Relaxed structures from a DFT study of interstitial H in amorphous In-Ga-Zn oxide (In:Ga:Zn = 1:1:4)

They can include metastable forms and reference structures, such as a clean host or a free molecule. Learned potentials proposed many of the starting structures, and made any amorphous part.

A periodic cell (Ga12HIn12O84Zn48, charge +1), relaxed in r2SCAN:
157
Lattice="12.5209 0 0 0 12.5209 0 0 0 12.5209" pbc="T T T"
O 5.938 4.464 0.161
Zn 11.946 8.048 0.166
Zn 7.727 10.609 0.227
Ga 7.436 7.649 0.339
Zn 10.977 2.36 0.375
O 3.019 3.611 0.438
O 8.713 8.982 0.364
O 5.276 1.08 0.615
In 9.846 5.355 0.637
O 5.823 8.42 0.684
Ga 3.634 1.87 0.76
O 8.475 3.78 0.857
In 2.105 9.434 0.967
O 0.305 2.633 1.092
In 0.998 0.479 1.267
O 0.805 5.398 1.266
O 8.211 6.494 1.598
O 12.441 8.545 1.938
O 11.022 11.294 1.88
O 1.814 11.184 2.034
O 7.46 11.275 2.009
In 9.286 12.463 2.009
Zn 6.263 0.347 2.074
O 10.398 1.735 2.089
In 6.62 4.805 2.081
O 2.763 1.288 2.292
Ga 12.433 4.156 2.252
O 2.9 8.052 2.296
Zn 1.364 6.878 2.369
O 10.713 4.795 2.51
Zn 8.846 2.871 2.595
In 4.931 8.369 2.611
Ga 11.372 9.764 2.767
O 7.844 1.198 2.954
Zn 8.674 7.719 3.042
O 5.391 6.295 3.097
O 5.025 3.513 3.19
Zn 3.298 11.664 3.211
O 0.345 0.613 3.493
O 6.856 8.536 3.544
O 4.97 0.227 3.605
O 7.975 4.275 3.634
O 9.727 9.295 3.621
Zn 7.793 10.198 3.573
Zn 1.819 2.014 3.77
O 0.377 3.33 3.848
Zn 11.364 1.775 3.882
O 0.603 6.486 4.088
Ga 4.918 1.987 4.16
Zn 4.322 5.066 4.179
Zn 9.731 5.21 4.166
O 4.393 10.047 4.163
O 12.237 10.051 4.42
Zn 6.645 6.947 4.677
Ga 0.535 11.708 4.666
O 8.698 6.759 4.757
Zn 8.221 0.959 4.886
O 9.854 2.097 4.949
Zn 0.384 8.172 4.918
Zn 5.617 11.392 4.96
O 7.568 11.409 5.025
O 2.342 11.65 5.083
O 3.271 2.027 5.241
O 6.369 2.143 5.332
Zn 7.016 3.988 5.302
In 0.457 4.83 5.322
O 2.782 4.885 5.373
Zn 10.398 9.327 5.464
O 5.697 5.445 5.667
Zn 3.15 9.847 5.716
O 10.912 4.919 5.796
O 1.896 8.445 6.104
O 12.178 12.417 6.123
Zn 3.184 0.294 6.424
Zn 9.867 3.342 6.414
Ga 2.768 3.357 6.449
Zn 2.553 6.623 6.442
O 11.486 8.036 6.357
Zn 8.407 6.409 6.641
O 8.21 4.454 6.736
O 5.108 12.511 6.667
O 0.91 3.101 6.775
O 8.126 0.654 6.921
Zn 8.111 11.174 6.89
Ga 6.378 1.306 7.009
O 6.854 7.612 6.978
O 9.984 10.398 7.116
O 0.89 5.84 7.235
Zn 0.404 1.316 7.321
Ga 5.588 6.295 7.321
In 11.264 6.259 7.479
O 3.989 7.059 7.559
Ga 11.528 11.421 7.559
O 3.5 10.393 7.694
Zn 0.742 8.441 7.781
O 2.174 0.656 8.079
O 3.166 3.588 8.213
O 0.27 10.322 8.223
O 6.754 10.639 8.155
Zn 9.554 0.91 8.262
O 6.225 2.542 8.282
O 9.706 2.782 8.277
O 9.356 6.795 8.261
Zn 5.004 11.454 8.424
Zn 7.805 3.626 8.475
Zn 10.14 8.75 8.47
O 11.596 0.504 8.586
Zn 6.884 8.714 8.574
Zn 1.949 11.242 8.576
Zn 3.735 8.651 8.652
In 1.122 4.31 8.774
O 6.098 5.461 8.895
Zn 4.985 3.849 8.991
O 11.575 4.871 9.05
O 11.771 7.812 9.111
O 1.985 8.307 9.364
O 8.629 9.082 9.641
O 9.08 12.184 9.609
Zn 8.302 6.198 9.744
O 5.328 8.586 9.827
In 2.955 1.684 9.913
Zn 7.757 10.851 9.856
O 4.395 0.026 9.979
In 10.345 3.613 10.109
O 0.982 2.61 10.194
O 8.394 4.319 10.263
Zn 12.203 1.038 10.408
Zn 11.891 6.339 10.444
Zn 0.536 9.326 10.357
Zn 5.566 6.712 10.467
O 1.611 11.097 10.549
O 4.383 3.065 10.634
O 1.17 5.462 10.602
Zn 2.35 7.05 10.838
H 0.966 11.668 11.05
Ga 8.921 0.692 11.1
O 10.444 1.762 11.107
O 7.389 1.631 11.178
O 3.951 6.072 11.207
O 7.347 6.865 11.219
Zn 9.667 8.645 11.233
Zn 5.827 0.505 11.316
O 6.519 11.071 11.337
O 11.387 9.591 11.444
Zn 3.308 11.699 11.499
Zn 5.265 9.479 11.604
Zn 7.354 3.449 11.796
Ga 4.287 4.428 11.917
O 10.6 6.881 11.852
O 12.441 0.008 12.044
O 2.6 0.928 12.015
O 11.236 4.171 11.989
O 1.271 8.213 12.019
In 1.056 4.002 12.12
Zn 11.071 11.203 12.381
O 3.764 10.214 12.506
O 9.238 12.024 12.463

A periodic cell (Ga12HIn12O84Zn48, charge +1), relaxed in r2SCAN:
157
Lattice="12.5209 0 0 0 12.5209 0 0 0 12.5209" pbc="T T T"
Zn 11.147 11.275 0.03
O 5.989 4.598 0.055
Ga 7.287 7.551 0.118
Zn 11.222 2.076 0.293
Zn 7.72 10.583 0.264
O 3.076 3.733 0.423
O 8.624 8.866 0.471
O 5.324 1.16 0.65
In 9.785 5.197 0.57
Zn 12.343 7.269 0.551
O 5.74 8.407 0.561
Ga 3.7 1.99 0.785
O 8.37 3.697 0.933
In 2.03 9.442 1.048
O 0.418 2.784 1.168
O 0.757 5.624 1.316
In 1.176 0.566 1.356
O 8.1 6.405 1.367
In 6.635 4.757 2.038
O 0.053 8.587 1.98
O 7.466 11.269 2.045
O 10.982 11.277 1.993
In 9.29 12.5 2.019
Zn 6.285 0.36 2.092
O 10.437 1.756 2.057
O 1.958 11.245 2.054
Ga 12.406 4.256 2.23
O 2.973 8.075 2.308
O 2.88 1.465 2.362
Zn 8.632 7.994 2.37
O 10.69 4.9 2.481
In 4.99 8.361 2.575
Zn 8.91 2.876 2.682
Zn 1.5 6.936 2.678
Ga 11.46 9.759 2.837
O 7.859 1.206 2.987
O 5.06 3.517 3.136
O 5.437 6.299 3.083
Zn 3.376 11.613 3.296
O 6.953 8.526 3.374
O 9.762 9.14 3.442
O 0.438 0.699 3.496
O 5.007 0.211 3.632
Zn 7.82 10.209 3.63
O 7.993 4.35 3.654
Zn 11.402 1.791 3.845
Zn 1.828 2.174 3.774
O 0.358 3.454 3.846
Ga 4.907 1.992 4.119
Zn 4.343 5.055 4.149
Zn 9.724 5.259 4.151
O 4.446 10.022 4.217
O 0.57 6.615 4.268
O 12.385 10.117 4.392
Zn 6.743 6.936 4.557
Ga 0.563 11.788 4.69
O 9.841 2.195 4.833
Zn 8.257 0.959 4.895
O 8.73 6.818 4.851
Zn 5.646 11.393 5.016
Zn 9.971 8.28 5.13
Zn 0.339 8.352 5.119
O 7.596 11.38 5.081
O 2.374 11.685 5.114
O 3.295 2.096 5.228
O 6.359 2.138 5.311
Zn 7.047 3.95 5.302
O 2.774 4.923 5.336
In 0.413 4.873 5.388
O 5.701 5.376 5.615
Zn 3.128 9.878 5.745
O 10.864 4.958 5.818
O 12.086 0.034 6.044
O 1.933 8.445 6.209
O 11.318 8.009 6.344
Zn 3.215 0.379 6.396
Zn 9.895 3.32 6.391
Ga 2.768 3.406 6.448
Zn 2.528 6.624 6.417
O 5.127 0.004 6.676
Zn 8.307 6.312 6.708
O 0.913 3.144 6.79
O 8.2 4.379 6.794
O 6.723 7.592 6.773
O 8.189 0.7 6.9
Zn 8.227 11.212 6.936
Ga 6.418 1.297 6.981
Ga 5.508 6.226 7.228
O 0.862 5.896 7.29
Zn 0.388 1.332 7.362
O 9.942 10.415 7.363
Ga 11.528 11.363 7.399
In 11.19 6.274 7.543
O 3.943 7.001 7.629
O 0.438 10.354 7.742
O 3.557 10.424 7.68
Zn 0.728 8.46 7.941
O 2.217 0.761 8.025
Zn 6.368 8.859 8.105
O 6.753 10.695 8.148
O 9.82 2.709 8.239
O 3.225 3.708 8.176
Zn 9.66 0.819 8.32
O 6.265 2.479 8.309
O 9.238 6.873 8.279
Zn 7.928 3.39 8.504
Zn 10.102 8.817 8.519
Zn 1.944 11.302 8.475
Zn 4.971 11.557 8.464
O 11.641 0.361 8.593
Zn 3.596 8.68 8.597
In 1.155 4.39 8.807
O 6.135 5.488 8.821
Zn 5.049 3.827 8.951
O 11.555 4.898 9.103
O 11.707 7.811 9.077
O 1.941 8.457 9.504
Zn 8.153 5.942 9.588
O 8.928 12.167 9.603
O 5.25 8.691 9.703
In 2.955 1.738 9.914
Zn 7.689 10.774 9.882
O 4.353 0.059 10.022
O 8.801 9.113 10.037
In 10.47 3.474 10.117
O 1.105 2.755 10.204
Zn 5.484 6.813 10.248
H 8.181 8.357 10.217
O 8.462 4.192 10.292
O 1.347 11.481 10.323
Zn 12.37 0.31 10.436
Zn 11.871 6.412 10.449
O 4.427 3.103 10.615
Zn 0.703 9.575 10.629
O 1.144 5.555 10.661
Zn 2.345 7.117 10.901
O 7.334 7.093 10.892
O 10.479 1.614 11.013
Ga 8.915 0.645 11.117
O 3.963 6.138 11.118
O 7.364 1.565 11.206
O 11.455 9.92 11.313
Zn 5.78 0.467 11.362
O 6.477 11.024 11.389
Zn 2.985 11.749 11.401
Zn 5.13 9.551 11.543
Zn 10.055 8.712 11.64
Zn 7.314 3.355 11.819
Ga 4.323 4.507 11.845
O 11.253 4.067 12.022
O 10.729 6.856 12.028
O 2.609 1.024 12.1
In 1.09 3.985 12.078
O 1.226 8.2 12.083
O 3.48 10.158 12.233
O 12.278 0.326 12.402
O 9.217 11.973 12.495

A periodic cell (Ga12HIn12O84Zn48, charge +1), relaxed in HSE06:
157
Lattice="12.5209 0 0 0 12.5209 0 0 0 12.5209" pbc="T T T"
O 5.98 4.57 0.064
Ga 7.297 7.546 0.096
Zn 11.15 11.279 0.058
Zn 11.227 2.086 0.288
Zn 7.732 10.586 0.265
O 3.073 3.723 0.401
O 8.623 8.862 0.45
In 9.802 5.203 0.577
Zn 12.356 7.287 0.559
O 5.75 8.39 0.552
O 5.306 1.145 0.656
Ga 3.692 1.986 0.785
O 8.382 3.72 0.918
In 2.055 9.445 1.065
O 0.411 2.807 1.154
O 0.768 5.643 1.331
O 8.105 6.407 1.345
In 1.18 0.563 1.362
O 10.426 1.753 2.046
In 6.639 4.763 2.024
O 0.061 8.598 1.996
O 1.966 11.25 2.047
O 7.475 11.272 2.042
O 10.958 11.271 2.016
In 9.287 12.501 2.012
Zn 6.277 0.354 2.102
Ga 12.417 4.274 2.221
O 2.853 1.484 2.349
Zn 8.621 8.007 2.346
O 2.986 8.088 2.328
O 10.702 4.914 2.474
In 5 8.328 2.543
Zn 8.888 2.863 2.649
Zn 1.485 6.961 2.696
Ga 11.458 9.759 2.85
O 7.867 1.191 2.982
O 5.069 3.51 3.141
O 5.446 6.29 3.059
Zn 3.368 11.581 3.324
O 6.94 8.527 3.359
O 9.764 9.124 3.436
O 0.431 0.698 3.499
O 4.991 0.22 3.632
O 7.987 4.338 3.63
Zn 7.81 10.209 3.623
Zn 11.398 1.81 3.818
Zn 1.818 2.174 3.778
O 0.357 3.47 3.836
Ga 4.9 1.994 4.127
Zn 4.35 5.051 4.136
Zn 9.718 5.238 4.143
O 4.44 10.028 4.243
O 0.583 6.632 4.302
O 12.377 10.126 4.401
Zn 6.743 6.94 4.546
Ga 0.554 11.796 4.699
O 9.85 2.186 4.839
O 8.72 6.796 4.838
Zn 8.265 0.963 4.896
Zn 5.637 11.407 5.024
Zn 9.956 8.248 5.113
O 7.587 11.373 5.077
O 2.36 11.692 5.13
O 3.291 2.107 5.233
Zn 0.319 8.364 5.161
O 6.354 2.136 5.31
Zn 7.038 3.95 5.281
O 2.769 4.934 5.314
In 0.405 4.877 5.381
O 5.709 5.394 5.598
O 10.867 4.958 5.819
Zn 3.121 9.88 5.765
O 12.099 0.026 6.067
O 1.912 8.458 6.24
Zn 3.213 0.391 6.404
Zn 9.898 3.317 6.391
Ga 2.752 3.429 6.431
Zn 2.51 6.63 6.41
O 11.28 8.002 6.358
O 5.125 0.015 6.687
Zn 8.307 6.295 6.698
O 0.911 3.142 6.775
O 8.195 4.364 6.773
O 6.738 7.592 6.776
O 8.183 0.698 6.9
Zn 8.221 11.214 6.929
Ga 6.42 1.299 6.975
Ga 5.509 6.24 7.208
O 0.857 5.875 7.285
Zn 0.399 1.332 7.376
O 9.942 10.434 7.374
Ga 11.53 11.367 7.417
In 11.201 6.258 7.547
O 3.955 7.039 7.576
O 3.553 10.432 7.697
O 0.421 10.353 7.796
O 2.227 0.77 8.045
Zn 0.727 8.462 7.976
O 3.214 3.768 8.141
Zn 6.362 8.857 8.107
O 6.756 10.689 8.15
O 9.818 2.708 8.242
Zn 9.662 0.82 8.326
O 6.262 2.479 8.298
O 9.25 6.843 8.263
Zn 7.927 3.385 8.486
Zn 10.109 8.795 8.478
Zn 1.94 11.309 8.488
Zn 4.973 11.557 8.468
O 11.645 0.361 8.607
Zn 3.583 8.679 8.599
In 1.166 4.39 8.807
O 6.116 5.492 8.798
Zn 5.031 3.821 8.922
O 11.566 4.875 9.098
O 11.702 7.784 9.075
O 1.944 8.446 9.527
Zn 8.139 5.942 9.574
O 8.921 12.184 9.614
O 5.24 8.685 9.698
In 2.958 1.723 9.945
Zn 7.711 10.766 9.873
O 4.355 0.057 10.035
O 8.814 9.096 10.017
In 10.458 3.476 10.113
O 1.138 2.77 10.201
Zn 5.476 6.809 10.232
H 8.195 8.35 10.202
O 8.46 4.191 10.27
O 1.359 11.477 10.342
Zn 12.376 0.285 10.448
Zn 11.865 6.383 10.45
O 4.409 3.113 10.591
O 1.145 5.545 10.666
Zn 0.716 9.576 10.656
Zn 2.342 7.106 10.925
O 7.331 7.095 10.874
O 10.472 1.629 11.018
Ga 8.919 0.65 11.126
O 3.971 6.136 11.132
O 7.37 1.56 11.234
Zn 5.791 0.457 11.374
O 11.472 9.915 11.356
O 6.496 11.012 11.382
Zn 2.997 11.742 11.414
Zn 5.139 9.552 11.544
Zn 10.063 8.704 11.62
Zn 7.329 3.362 11.81
Ga 4.324 4.499 11.836
O 11.246 4.082 12.004
O 10.745 6.856 12.039
O 2.606 1.019 12.102
In 1.095 3.978 12.067
O 1.252 8.213 12.112
O 3.501 10.163 12.262
O 12.282 0.329 12.418
O 9.224 11.98 12.501

A periodic cell (Ga12HIn12O84Zn48, charge +1), relaxed in r2SCAN:
157
Lattice="12.5209 0 0 0 12.5209 0 0 0 12.5209" pbc="T T T"
O 5.895 4.45 0.167
Zn 11.877 8.114 0.185
Zn 7.712 10.655 0.212
Zn 11.151 2.016 0.287
Ga 7.385 7.699 0.293
O 8.679 9.008 0.289
O 2.956 3.707 0.435
O 5.251 1.127 0.59
In 9.827 5.305 0.576
Ga 3.626 1.937 0.729
O 5.784 8.518 0.683
O 8.404 3.82 0.927
In 2.171 9.437 0.943
O 0.372 2.69 1.111
In 1.114 0.472 1.301
H 1.989 4.969 1.458
O 8.165 6.516 1.538
O 1.111 5.391 1.58
In 9.248 0.009 2.013
Zn 6.239 0.398 2.048
O 12.369 8.53 1.975
O 1.947 11.184 2.013
O 7.421 11.318 1.993
O 10.917 11.267 1.981
O 10.411 1.785 2.071
In 6.646 4.84 2.071
Ga 12.401 4.105 2.236
O 2.817 1.39 2.302
O 2.91 8.077 2.306
O 10.797 4.967 2.457
Zn 1.239 7.139 2.63
In 4.944 8.372 2.644
Zn 8.885 2.92 2.665
O 7.808 1.268 2.938
Ga 11.331 9.753 2.869
Zn 8.599 7.695 2.969
O 5.416 6.325 3.122
O 5.085 3.554 3.205
Zn 3.349 11.625 3.265
O 0.394 0.624 3.437
Zn 7.804 10.238 3.535
O 4.98 0.233 3.608
O 6.862 8.561 3.571
O 9.655 9.241 3.577
O 8.051 4.416 3.668
Zn 1.814 2.063 3.763
Zn 11.37 1.708 3.882
O 0.343 3.345 3.864
Ga 4.923 2.003 4.137
Zn 4.348 5.093 4.196
Zn 9.795 5.322 4.173
O 4.402 10.033 4.205
O 0.478 6.619 4.269
O 12.324 10.066 4.398
Ga 0.546 11.729 4.639
O 9.812 2.137 4.846
Zn 6.638 7.061 4.798
Zn 8.2 0.952 4.867
O 8.815 6.957 4.872
Zn 5.624 11.398 4.98
O 7.563 11.435 4.997
O 2.346 11.657 5.082
O 3.278 2.061 5.203
Zn 0.265 8.308 5.169
O 6.361 2.165 5.332
Zn 7.014 4 5.268
In 0.433 4.85 5.337
O 2.769 4.904 5.35
Zn 9.899 8.748 5.437
O 5.703 5.468 5.682
Zn 3.116 9.849 5.748
O 10.885 4.911 5.806
O 12.071 0.006 5.976
O 1.901 8.427 6.194
Zn 3.209 0.332 6.372
Zn 9.854 3.301 6.374
Ga 2.755 3.363 6.424
Zn 2.549 6.62 6.434
O 11.29 7.994 6.443
O 5.118 0.012 6.657
O 8.187 4.386 6.747
Zn 8.363 6.302 6.705
O 0.9 3.112 6.763
O 8.148 0.669 6.901
O 6.831 7.59 6.936
Zn 8.114 11.183 6.873
Ga 6.401 1.315 7.005
O 9.896 10.316 7.006
Zn 0.349 1.302 7.312
O 0.883 5.854 7.264
Ga 11.462 11.34 7.301
Ga 5.552 6.282 7.351
In 11.24 6.207 7.539
O 3.947 7.021 7.635
O 3.507 10.399 7.683
O 0.319 10.307 7.797
Zn 0.776 8.419 7.942
O 2.165 0.703 7.966
O 6.728 10.637 8.114
O 9.756 2.745 8.237
O 3.205 3.593 8.174
Zn 9.612 0.857 8.262
O 6.252 2.508 8.323
O 9.32 6.732 8.301
Zn 10.16 8.735 8.383
Zn 1.884 11.254 8.433
Zn 4.989 11.473 8.413
O 11.576 0.331 8.509
Zn 7.868 3.539 8.509
Zn 6.903 8.715 8.535
Zn 3.732 8.68 8.662
In 1.147 4.325 8.754
O 6.11 5.462 8.912
Zn 5.021 3.832 8.996
O 11.598 4.844 9.095
O 11.769 7.785 9.118
O 2.001 8.442 9.491
O 8.645 9.077 9.584
O 9.003 12.178 9.594
In 2.955 1.709 9.788
Zn 8.288 6.121 9.784
O 5.353 8.6 9.788
Zn 7.723 10.825 9.83
O 4.341 0.061 9.948
O 1.016 2.595 10.087
In 10.418 3.505 10.108
O 8.452 4.248 10.302
O 1.27 11.455 10.287
Zn 12.351 0.376 10.374
Zn 5.538 6.744 10.44
Zn 11.905 6.336 10.47
Zn 0.652 9.561 10.525
O 4.315 3.11 10.631
O 1.184 5.444 10.65
Zn 2.306 7.081 10.888
O 10.484 1.649 10.992
Ga 8.901 0.694 11.08
O 7.357 1.616 11.203
O 3.936 6.15 11.244
O 7.309 6.842 11.218
Zn 9.676 8.672 11.178
Zn 5.769 0.495 11.301
O 6.49 11.087 11.315
Zn 2.96 11.755 11.294
O 11.382 9.661 11.47
Zn 5.223 9.548 11.552
Zn 7.33 3.421 11.832
In 1.006 3.75 11.915
Ga 4.258 4.485 11.896
O 10.599 6.88 11.86
O 2.524 1.013 12.032
O 11.283 4.099 12.01
O 1.208 8.243 12.061
O 3.546 10.2 12.133
O 12.204 0.238 12.353
Zn 11.042 11.203 12.511
O 9.21 12.052 12.478

A periodic cell (Ga12HIn12O84Zn48, charge +1), relaxed in HSE06:
157
Lattice="12.5209 0 0 0 12.5209 0 0 0 12.5209" pbc="T T T"
Zn 11.049 11.207 0.015
O 5.89 4.437 0.182
Zn 11.889 8.131 0.198
Zn 7.721 10.656 0.217
Zn 11.162 2.022 0.284
Ga 7.387 7.691 0.276
O 8.669 9.002 0.267
O 2.951 3.715 0.422
O 5.239 1.129 0.594
In 9.847 5.314 0.585
Ga 3.622 1.948 0.725
O 5.791 8.512 0.678
O 8.418 3.846 0.911
In 2.238 9.451 0.929
O 0.369 2.713 1.099
In 1.131 0.476 1.301
H 1.994 4.977 1.446
O 8.165 6.522 1.529
O 1.127 5.402 1.594
In 9.245 0.011 2.002
O 12.302 8.482 2.015
O 1.966 11.187 1.987
O 7.426 11.325 1.991
O 10.887 11.253 1.999
Zn 6.231 0.398 2.054
O 10.401 1.781 2.058
In 6.649 4.853 2.064
Ga 12.416 4.122 2.229
O 2.797 1.418 2.288
O 2.924 8.101 2.307
O 10.812 4.979 2.452
Zn 8.865 2.912 2.627
Zn 1.233 7.159 2.628
In 4.955 8.349 2.627
O 7.816 1.257 2.929
Ga 11.31 9.744 2.884
Zn 8.582 7.7 2.966
O 5.416 6.319 3.103
O 5.092 3.547 3.219
Zn 3.345 11.585 3.288
O 0.394 0.616 3.437
Zn 7.791 10.242 3.534
O 4.963 0.238 3.604
O 8.047 4.405 3.645
O 6.844 8.564 3.566
O 9.633 9.245 3.59
Zn 1.807 2.06 3.767
Zn 11.369 1.724 3.851
O 0.34 3.355 3.855
Ga 4.912 2 4.146
Zn 4.353 5.087 4.191
Zn 9.786 5.31 4.169
O 4.398 10.028 4.222
O 0.555 6.622 4.304
O 12.32 10.065 4.395
Ga 0.538 11.725 4.639
Zn 6.641 7.071 4.802
Zn 8.203 0.955 4.866
O 9.826 2.114 4.858
O 8.799 6.944 4.859
Zn 5.613 11.409 4.985
O 7.551 11.438 4.996
O 2.334 11.651 5.088
O 3.271 2.061 5.21
Zn 7.005 3.997 5.247
Zn 0.253 8.307 5.19
O 6.356 2.158 5.329
In 0.43 4.846 5.334
O 2.77 4.898 5.349
Zn 9.881 8.741 5.439
O 5.71 5.479 5.67
O 10.892 4.914 5.802
Zn 3.111 9.845 5.767
O 12.092 12.497 5.999
O 1.876 8.443 6.229
Zn 3.202 0.333 6.375
Zn 9.86 3.299 6.37
Ga 2.739 3.367 6.422
Zn 2.523 6.624 6.417
O 11.264 7.975 6.442
O 5.114 0.019 6.663
O 8.184 4.37 6.722
Zn 8.363 6.284 6.702
O 0.894 3.107 6.755
O 8.142 0.671 6.904
O 6.841 7.584 6.934
Zn 8.114 11.191 6.867
Ga 6.401 1.316 6.998
O 9.898 10.32 7.006
Zn 0.354 1.293 7.319
O 0.877 5.83 7.263
Ga 5.545 6.295 7.333
Ga 11.463 11.332 7.321
In 11.247 6.193 7.544
O 3.949 7.051 7.579
O 3.499 10.408 7.697
O 0.286 10.296 7.884
O 2.169 0.705 7.977
Zn 0.775 8.412 7.974
O 6.733 10.641 8.118
O 9.757 2.747 8.239
O 3.188 3.598 8.166
Zn 9.612 0.862 8.264
O 6.249 2.509 8.311
O 9.327 6.704 8.292
Zn 10.166 8.713 8.366
Zn 1.873 11.259 8.446
Zn 4.989 11.477 8.412
O 11.573 0.329 8.514
Zn 7.872 3.528 8.488
Zn 6.902 8.721 8.528
Zn 3.72 8.674 8.657
In 1.145 4.321 8.754
O 6.08 5.47 8.89
Zn 5.013 3.828 8.978
O 11.601 4.819 9.09
O 11.762 7.745 9.111
O 2.003 8.437 9.518
O 8.662 9.066 9.575
O 9.001 12.194 9.601
In 2.965 1.719 9.792
Zn 8.285 6.115 9.781
O 5.35 8.598 9.776
Zn 7.747 10.818 9.82
O 4.346 0.081 9.949
O 1.042 2.607 10.085
In 10.408 3.503 10.106
O 8.45 4.242 10.281
O 1.28 11.465 10.307
Zn 12.351 0.366 10.384
Zn 5.527 6.743 10.422
Zn 11.891 6.306 10.473
Zn 0.668 9.575 10.544
O 4.307 3.129 10.623
O 1.181 5.435 10.65
Zn 2.293 7.074 10.913
O 10.49 1.654 10.992
Ga 8.91 0.697 11.087
O 7.372 1.616 11.227
O 7.298 6.837 11.206
Zn 9.694 8.676 11.178
Zn 5.783 0.496 11.311
O 3.939 6.157 11.262
O 6.512 11.088 11.308
Zn 2.975 11.775 11.29
Zn 5.245 9.553 11.539
O 11.395 9.667 11.485
Zn 7.338 3.431 11.829
In 1.009 3.745 11.902
Ga 4.261 4.49 11.898
O 10.612 6.877 11.875
O 2.524 1.026 12.032
O 11.282 4.109 11.992
O 1.226 8.268 12.098
O 3.577 10.222 12.122
O 12.213 0.241 12.373
O 9.22 12.056 12.48

A periodic cell (Ga12HIn12O84Zn48, charge +1), relaxed in r2SCAN:
157
Lattice="12.5209 0 0 0 12.5209 0 0 0 12.5209" pbc="T T T"
O 5.911 4.487 0.144
Zn 11.934 8.068 0.154
Zn 11.167 2.08 0.286
Ga 7.418 7.645 0.32
O 8.689 8.983 0.333
Zn 7.677 10.593 0.276
O 3.029 3.629 0.439
O 5.314 1.109 0.647
In 9.875 5.291 0.608
O 5.816 8.466 0.677
Ga 3.653 1.896 0.774
O 8.423 3.775 0.856
In 2.097 9.428 1.001
O 0.375 2.661 1.15
In 1.082 0.494 1.311
O 0.783 5.427 1.267
O 8.215 6.483 1.561
O 12.448 8.572 1.928
O 10.921 11.252 1.916
O 7.435 11.285 2.046
In 9.253 12.493 2.03
Zn 6.259 0.367 2.141
O 10.409 1.73 2.061
In 6.636 4.79 2.065
O 1.879 11.188 2.054
Ga 12.427 4.157 2.244
O 2.837 1.314 2.335
O 2.912 8.038 2.295
Zn 1.344 6.883 2.393
O 10.699 4.785 2.508
Zn 8.908 2.891 2.595
In 4.939 8.351 2.621
Ga 11.356 9.745 2.796
O 7.834 1.235 2.994
Zn 8.666 7.685 3.017
O 5.402 6.282 3.083
O 5.064 3.502 3.204
Zn 3.33 11.666 3.261
O 0.38 0.618 3.477
O 6.86 8.522 3.534
O 7.996 4.287 3.62
O 9.709 9.254 3.621
Zn 7.799 10.183 3.593
O 4.995 0.231 3.671
Zn 11.384 1.768 3.85
Zn 1.826 2.058 3.76
O 0.376 3.351 3.861
O 0.605 6.522 4.121
Ga 4.928 1.998 4.206
Zn 4.325 5.057 4.165
Zn 9.748 5.223 4.173
O 4.411 10.045 4.183
O 12.232 10.063 4.434
Zn 6.649 6.94 4.68
Ga 0.537 11.723 4.668
O 8.696 6.763 4.758
Zn 8.253 0.963 4.9
O 9.865 2.13 4.899
Zn 0.37 8.196 4.986
Zn 5.639 11.381 5.007
O 7.585 11.397 5.044
O 2.342 11.643 5.097
O 3.269 2.036 5.235
Zn 7.027 4.009 5.265
In 0.469 4.847 5.332
O 6.33 2.201 5.438
O 2.788 4.88 5.367
Zn 10.334 9.277 5.462
O 5.688 5.445 5.657
Zn 3.145 9.835 5.716
O 10.925 4.928 5.798
O 1.918 8.418 6.133
O 12.133 12.493 6.069
O 11.423 8.004 6.345
Zn 3.218 0.311 6.401
Zn 9.899 3.335 6.388
Zn 2.581 6.608 6.44
Ga 2.767 3.352 6.451
Zn 8.428 6.418 6.644
O 5.144 0.021 6.707
O 8.227 4.46 6.7
O 0.915 3.119 6.799
O 8.185 0.665 6.9
Zn 8.122 11.186 6.92
O 6.848 7.585 6.969
Ga 6.444 1.307 7.07
O 9.973 10.388 7.1
Zn 0.398 1.32 7.342
O 0.917 5.848 7.261
Ga 5.585 6.266 7.321
In 11.285 6.247 7.495
Ga 11.537 11.408 7.464
O 3.984 7.011 7.623
O 3.533 10.384 7.661
Zn 0.788 8.414 7.854
O 2.192 0.694 8.015
O 0.321 10.305 7.982
O 6.742 10.62 8.149
O 9.749 2.795 8.246
O 3.23 3.569 8.196
Zn 9.634 0.914 8.264
O 9.37 6.783 8.269
Zn 7.878 3.732 8.448
Zn 10.174 8.751 8.444
Zn 4.999 11.456 8.428
O 6.41 2.405 8.515
Zn 6.896 8.695 8.547
Zn 1.954 11.242 8.48
O 11.6 0.42 8.597
Zn 3.756 8.66 8.643
In 1.152 4.302 8.795
O 6.125 5.38 8.859
Zn 5.033 3.773 8.986
O 11.605 4.873 9.069
O 11.789 7.809 9.095
O 2.013 8.444 9.435
O 8.902 12.229 9.549
O 8.65 9.07 9.629
Zn 8.424 6.234 9.818
O 5.356 8.558 9.81
In 2.945 1.684 9.895
Zn 7.713 10.793 9.874
O 4.334 0.002 9.977
H 6.976 1.835 10.036
In 10.445 3.537 10.105
O 1.02 2.598 10.189
O 8.474 4.315 10.271
O 1.311 11.466 10.321
Zn -0.001 0.51 10.407
Zn 11.922 6.357 10.443
Zn 5.577 6.672 10.407
Zn 0.62 9.559 10.44
O 4.392 3.049 10.64
O 1.197 5.484 10.612
Zn 2.34 7.103 10.849
O 7.231 1.656 10.989
Ga 8.883 0.677 11.063
O 10.352 1.721 11.051
O 3.946 6.094 11.175
O 7.333 6.815 11.221
Zn 9.694 8.682 11.231
Zn 5.63 0.318 11.438
O 6.48 11.04 11.36
Zn 2.956 11.661 11.356
O 11.384 9.673 11.458
Zn 5.194 9.458 11.576
Zn 7.368 3.595 11.761
O 10.602 6.879 11.839
Ga 4.263 4.447 11.888
O 11.276 4.102 12.001
O 1.238 8.279 12.005
O 2.585 0.934 12.073
In 1.045 3.995 12.119
O 12.184 0.28 12.326
O 3.599 10.187 12.287
Zn 11.038 11.243 12.45
O 9.121 12.069 12.47
